Relaxed point defects in YAl2N3 (Cmc21)

Each is one defect in a periodic cell, named by the atoms that it adds and removes. Nearby atoms may have rearranged, and its site needn't be the most stable one. Unless it was free, the lattice is the bulk crystal's, which may come from another functional.

One interstitial Ag atom (AgAl24N36Y12, charge +1), loosely relaxed in r2SCAN:
73
Lattice="10.1261 0 0 0 0 10.2523 5.0631 -8.6059 5.1262" pbc="T T T"
N 3.166 -0.735 0.615
N 6.941 -0.737 0.604
Al 11.889 -3.868 2.439
Al 8.332 -3.826 2.481
Al 3.147 -1.094 2.492
Al 6.905 -1.02 2.471
Y 5.072 -3.972 2.557
Y 10.114 -1.11 2.577
N 10.107 -4.505 2.704
N 5.041 -1.6 2.723
N 3.116 -4.958 3.117
N 7.007 -4.953 3.133
N 1.884 -2.161 3.156
N 8.179 -2.096 3.168
Al 8.297 -7.632 4.867
Al 11.951 -7.632 4.914
Al 3.317 -4.784 4.985
Al 6.85 -4.793 4.993
Al 1.768 -1.915 5.014
Al 8.367 -1.934 5.03
Y 5.084 -7.484 5.095
N 10.124 -6.951 5.095
Y 5.064 -1.763 5.165
Y 10.155 -4.626 5.265
N 5.083 -4.087 5.273
N 10.13 -1.238 5.313
N 3.099 -0.775 5.648
N 7.054 -6.533 5.684
N 13.244 -6.527 5.668
N 8.153 -3.668 5.71
N 12.161 -3.633 5.696
N 7.04 -0.797 5.665
Y 9.965 -7.849 7.155
Al 13.483 -6.695 7.526
Al 3.313 -0.882 7.5
Al 6.839 -0.916 7.522
Al 6.874 -6.695 7.561
Al 8.323 -3.756 7.589
Al 12.028 -3.618 7.551
Y 5.127 -3.998 7.656
Y 10.116 -1.192 7.727
N 5.085 -7.388 7.82
N 5.069 -1.64 7.763
N 10.163 -4.019 7.896
Ag 11.084 -5.856 8.228
N 3.157 -4.901 8.235
N 8.079 -7.92 8.273
N 12.105 -7.824 8.251
N 7.073 -4.957 8.266
N 2.07 -1.961 8.309
N 8.072 -2.041 8.299
Al 8.39 -7.625 10.105
Al 3.309 -4.781 10.124
Al 6.834 -4.78 10.126
Al 8.3 -1.881 10.146
Y 5.056 -1.816 10.116
Al 11.895 -7.657 10.156
Al 1.803 -1.895 10.151
Y 5.098 -7.528 10.272
Y 10.043 -4.544 10.368
N 5.069 -4.067 10.403
N 10.118 -1.213 10.42
N 10.145 -6.933 10.501
N 7.045 -6.506 10.793
N 13.255 -6.526 10.782
N 12.109 -3.643 10.824
N 8.079 -3.595 10.874
Al 6.832 -6.673 12.644
Al 13.451 -6.691 12.649
Y 10.148 -6.809 12.844
N 5.081 -7.425 12.936
N 8.161 -7.78 13.309
N 12.133 -7.807 13.338

One interstitial Ag atom (AgAl24N36Y12, charge +3), loosely relaxed in r2SCAN:
73
Lattice="10.1261 0 0 0 0 10.2523 5.0631 -8.6059 5.1262" pbc="T T T"
N 3.146 -0.775 0.619
N 7.081 -0.743 0.592
Al 11.871 -3.869 2.343
Al 8.341 -3.78 2.384
Al 6.88 -0.945 2.445
Al 3.289 -0.982 2.458
Y 5.226 -3.904 2.557
Y 10.084 -1.018 2.593
N 5.086 -1.581 2.74
N 1.912 -2.122 3.03
N 7.152 -4.928 3.221
N 8.186 -2.096 3.16
Al 3.348 -4.717 4.709
Y 9.794 -4.76 4.758
Al 1.688 -1.91 4.936
Al 8.356 -7.671 5.005
Al 11.909 -7.647 5.016
N 11.864 -3.782 4.988
Al 8.371 -1.916 5.036
Y 5.062 -7.416 5.129
Al 6.821 -4.752 5.055
N 5.037 -4.043 5.235
Y 5.087 -1.686 5.157
N 10.14 -6.994 5.309
N 10.121 -1.153 5.261
N 7.049 -6.517 5.698
N 13.172 -6.353 5.72
N 3.021 -0.877 5.722
N 7.067 -0.803 5.727
N 8.154 -3.641 5.765
Ag 11.756 -5.059 6.675
Al 6.853 -6.67 7.567
Al 8.397 -3.787 7.602
Al 3.295 -0.963 7.587
Al 6.932 -0.965 7.585
Al 13.492 -6.704 7.679
Y 5.094 -3.959 7.697
Y 10.18 -1.054 7.681
N 5.091 -7.319 7.845
Y 10.04 -7.037 7.786
N 5.107 -1.615 7.835
N 10.211 -4.516 8.055
N 12.14 -7.818 8.245
N 8.049 -7.89 8.32
N 7.081 -4.939 8.273
N 8.256 -2.059 8.283
N 3.161 -4.948 8.381
N 1.981 -1.983 8.371
Al 11.896 -3.731 8.669
Al 11.97 -7.719 10.105
Al 6.839 -4.755 10.124
Al 8.398 -1.861 10.138
Al 8.316 -7.74 10.169
Al 1.742 -1.765 10.244
Y 5.179 -7.468 10.282
Al 3.38 -4.855 10.299
Y 5.108 -1.716 10.253
N 10.137 -7.161 10.366
Y 9.89 -4.85 10.411
N 5.084 -4.059 10.432
N 10.13 -1.088 10.483
N 11.982 -3.699 10.607
N 13.283 -6.611 10.797
N 8.098 -3.582 10.819
N 7.156 -6.458 10.868
Al 13.504 -6.714 12.646
Y 10.209 -7.072 12.749
Al 6.931 -6.649 12.737
N 10.116 -4.665 12.744
N 5.152 -7.346 12.978
N 3.228 -4.906 13.113
N 8.212 -7.829 13.397
N 12.218 -7.82 13.432

One interstitial Ag atom (AgAl24N36Y12, charge -1), loosely relaxed in r2SCAN:
73
Lattice="10.1261 0 0 0 0 10.2523 5.0631 -8.6059 5.1262" pbc="T T T"
N 3.19 -0.778 0.62
N 6.96 -0.781 0.619
Al 8.392 -3.852 2.466
Al 11.891 -3.853 2.461
Al 3.178 -1.115 2.495
Al 6.977 -1.111 2.494
Y 5.081 -4.033 2.559
Y 10.14 -0.985 2.595
N 5.079 -1.723 2.767
N 3.097 -4.942 3.149
N 7.061 -4.943 3.154
N 1.863 -2.148 3.169
N 8.291 -2.147 3.172
Al 8.319 -7.688 4.865
Al 11.966 -7.688 4.868
N 10.143 -7.119 4.964
Al 3.27 -4.787 5.018
Al 6.897 -4.787 5.023
Al 1.744 -1.918 5.034
Al 8.42 -1.92 5.035
Y 5.08 -7.402 5.12
Y 10.146 -4.752 5.167
Y 5.082 -1.801 5.173
N 5.083 -4.154 5.295
N 10.145 -1.153 5.331
N 3.119 -0.804 5.63
N 7.043 -0.807 5.63
N 7.101 -6.537 5.667
N 13.185 -6.535 5.664
N 8.218 -3.652 5.742
N 12.077 -3.648 5.738
Y 10.135 -7.951 7.074
Al 6.944 -6.67 7.548
Al 13.337 -6.669 7.546
Al 3.333 -0.899 7.482
Al 6.831 -0.903 7.482
Al 8.351 -3.669 7.647
Al 11.945 -3.654 7.641
Y 5.081 -4.069 7.676
N 5.081 -1.658 7.734
N 5.079 -7.253 7.81
Y 10.143 -1.201 7.785
Ag 10.184 -5.6 7.88
N 8.094 -7.96 8.242
N 12.194 -7.962 8.242
N 3.073 -4.918 8.257
N 7.087 -4.919 8.261
N 10.148 -3.506 8.312
N 2.154 -1.96 8.329
N 8.012 -1.967 8.326
Al 8.406 -7.654 10.062
Al 11.884 -7.656 10.062
Al 3.285 -4.784 10.116
Al 6.875 -4.783 10.119
Y 5.074 -1.837 10.099
Al 1.808 -1.893 10.152
Al 8.346 -1.891 10.151
Y 5.08 -7.462 10.273
N 10.146 -6.968 10.445
Y 10.138 -4.572 10.394
N 5.079 -4.115 10.384
N 10.139 -1.124 10.468
N 7.074 -6.515 10.786
N 13.213 -6.514 10.787
N 8.129 -3.614 10.873
N 12.154 -3.617 10.869
Al 6.851 -6.663 12.647
Al 13.437 -6.665 12.649
Y 10.145 -6.888 12.801
N 10.142 -4.594 12.928
N 5.082 -7.309 12.953
N 8.135 -7.805 13.296
N 12.154 -7.81 13.299

One interstitial Ag atom (AgAl24N36Y12, atomic moments summing to 0.7 μB), loosely relaxed in r2SCAN:
73
Lattice="10.1261 0 0 0 0 10.2523 5.0631 -8.6059 5.1262" pbc="T T T"
N 3.156 -0.743 0.609
N 6.944 -0.741 0.61
Al 11.89 -3.859 2.448
Al 8.346 -3.835 2.485
Al 3.173 -1.094 2.487
Al 6.91 -1.039 2.481
Y 5.074 -3.981 2.552
Y 10.117 -1.1 2.58
N 10.117 -4.505 2.702
N 5.052 -1.647 2.742
N 3.113 -4.955 3.12
N 7.018 -4.958 3.134
N 1.894 -2.151 3.157
N 8.193 -2.114 3.172
Al 8.297 -7.655 4.843
Al 11.95 -7.649 4.889
N 10.119 -7.037 5.015
Al 3.308 -4.79 4.991
Al 6.865 -4.799 4.999
Al 1.768 -1.921 5.015
Al 8.374 -1.946 5.032
Y 5.084 -7.486 5.106
Y 5.066 -1.776 5.166
N 5.086 -4.117 5.269
N 10.132 -1.229 5.305
Y 10.168 -4.702 5.357
N 3.104 -0.775 5.636
N 7.068 -6.543 5.675
N 13.234 -6.538 5.653
N 8.164 -3.675 5.733
N 12.157 -3.632 5.715
N 7.042 -0.801 5.657
Y 9.998 -7.857 7.095
Al 13.441 -6.697 7.525
Al 3.323 -0.877 7.488
Al 6.823 -0.905 7.511
Al 6.889 -6.695 7.555
Al 8.325 -3.723 7.62
Al 12.021 -3.608 7.581
Y 5.116 -4.012 7.651
Y 10.116 -1.239 7.734
N 5.081 -7.364 7.815
N 5.066 -1.645 7.756
N 10.156 -3.786 8.025
Ag 10.96 -5.793 8.214
N 3.139 -4.907 8.229
N 8.087 -7.927 8.258
N 12.14 -7.87 8.253
N 7.077 -4.951 8.263
N 8.029 -2.014 8.317
N 2.104 -1.946 8.319
Al 11.897 -7.659 10.127
Al 8.4 -7.624 10.084
Al 3.299 -4.784 10.116
Al 6.834 -4.782 10.122
Y 5.055 -1.813 10.127
Al 1.805 -1.892 10.153
Al 8.292 -1.88 10.156
Y 5.092 -7.523 10.278
Y 10.056 -4.496 10.393
N 5.065 -4.079 10.382
N 10.114 -1.216 10.432
N 10.152 -6.924 10.47
N 7.045 -6.509 10.782
N 13.253 -6.526 10.779
N 12.129 -3.632 10.837
N 8.066 -3.595 10.881
Al 6.829 -6.674 12.636
Al 13.451 -6.685 12.645
Y 10.147 -6.797 12.835
N 5.079 -7.408 12.945
N 8.151 -7.78 13.285
N 12.137 -7.802 13.315

One interstitial Ag atom (AgAl24N36Y12, charge +2, atomic moments summing to 0.8 μB), loosely relaxed in r2SCAN:
73
Lattice="10.1261 0 0 0 0 10.2523 5.0631 -8.6059 5.1262" pbc="T T T"
N 3.19 -0.73 0.6
N 6.921 -0.706 0.611
Al 11.896 -3.845 2.441
Y 5.067 -3.998 2.544
Al 8.309 -3.806 2.491
Al 3.167 -1.086 2.481
Al 6.891 -1.051 2.47
Y 10.122 -1.098 2.59
N 5.046 -1.612 2.716
N 3.098 -4.963 3.117
N 7.012 -4.951 3.142
N 1.895 -2.142 3.16
N 8.187 -2.081 3.183
Al 8.312 -7.628 4.852
Al 11.945 -7.621 4.887
Al 3.305 -4.788 4.982
Al 6.86 -4.797 5.004
Al 1.779 -1.897 5.017
Al 8.378 -1.926 5.041
Y 5.092 -7.47 5.105
N 10.132 -6.917 5.07
Y 10.155 -4.615 5.222
Y 5.062 -1.815 5.17
N 5.08 -4.124 5.277
N 10.138 -1.211 5.317
N 3.129 -0.764 5.644
N 7.068 -6.539 5.675
N 13.231 -6.532 5.662
N 8.172 -3.664 5.714
N 12.155 -3.625 5.695
N 7.022 -0.826 5.68
Y 9.998 -7.824 7.114
Al 6.889 -6.691 7.545
Al 13.47 -6.724 7.507
Al 11.988 -3.628 7.542
Al 3.323 -0.899 7.501
Al 6.829 -0.949 7.533
Al 8.321 -3.763 7.591
Y 5.09 -4.045 7.655
Y 10.115 -1.141 7.727
N 5.085 -7.363 7.815
N 5.067 -1.693 7.777
N 10.166 -4.116 7.9
N 8.113 -7.905 8.249
N 3.059 -4.951 8.237
N 12.12 -7.843 8.278
N 7.058 -4.952 8.254
N 2.051 -1.968 8.294
N 8.099 -2.042 8.301
Ag 11.09 -5.91 8.452
Al 8.389 -7.624 10.077
Al 3.276 -4.798 10.141
Al 6.829 -4.777 10.115
Al 1.813 -1.877 10.143
Y 5.063 -1.851 10.128
Al 8.283 -1.844 10.149
Al 11.944 -7.706 10.188
Y 5.119 -7.494 10.27
N 10.174 -6.885 10.411
Y 10.01 -4.411 10.418
N 5.042 -4.12 10.362
N 10.117 -1.219 10.43
N 7.079 -6.493 10.795
N 13.259 -6.542 10.795
N 12.118 -3.622 10.829
N 8.012 -3.547 10.891
Al 6.853 -6.669 12.647
Al 13.449 -6.695 12.656
Y 10.151 -6.793 12.825
N 5.091 -7.4 12.943
N 10.098 -4.481 12.919
N 8.186 -7.785 13.293
N 12.119 -7.821 13.315
